Crystal record: La4N2S2Se (C2/m)

This crystal was built from Y4N2S2Se (C2/m; itself a constructed crystal) by replacing Y by La.

How was it computed?
We optimised the atoms and lattice with plane-wave HSE06, keeping the symmetry. For comparison we relaxed it with r2SCAN and the machine-learned potential PET-OMat-S.

Computing times, on virtual CPUs of a shared AMD EPYC server
Method | k-points | One run
HSE06 | 9×9×9 | 2.7 min on 16 CPUs
r2SCAN | 9×9×9 | 2.7 min on 2 CPUs
PET-OMat-S | n/a | under 1 s on 1 CPU
One run is the wall time to compute the 9-atom cell from scratch, at fixed geometry with those k-points, plus any analysis of its bands, orbitals and charges, which differs between methods.

The formation energy's elemental references include the S8 molecule.

Where are the atoms?
The crystal is monoclinic (C2/m). Its primitive cell in JSON:
{"lattice_angstrom": [[0.0, -4.0998, 0.0], [-6.9041, 2.0499, 0.1293], [-0.1298, 2.0499, -8.2058]], "species": ["N", "N", "S", "S", "Se", "La", "La", "La", "La"], "fractional": [[0.6485, 0.9364, 0.3606], [0.3515, 0.0636, 0.6394], [0.8326, 0.4433, 0.2218], [0.1674, 0.5567, 0.7782], [0.0, 0.0, 0.0], [0.7493, 0.8581, 0.6404], [0.2507, 0.1419, 0.3596], [0.5619, 0.2743, 0.8495], [0.4381, 0.7257, 0.1505]]}

What does the calculation predict?
Property | Method and value
Band gap (eV) | HSE06 gives 2.18, r2SCAN gives 1.66
Formation energy (eV/atom) | HSE06 gives −2.066, r2SCAN gives −2.174, PET-OMat-S gives −1.930
Volume per atom (Å³) | HSE06 gives 25.81, r2SCAN gives 25.96, PET-OMat-S gives 25.99
Bulk modulus (GPa) | PET-OMat-S gives 59

In HSE06 the gap is indirect.

What is known of its stability?
At 0 K, PET-OMat-S finds no imaginary vibration in a supercell of 18 atoms.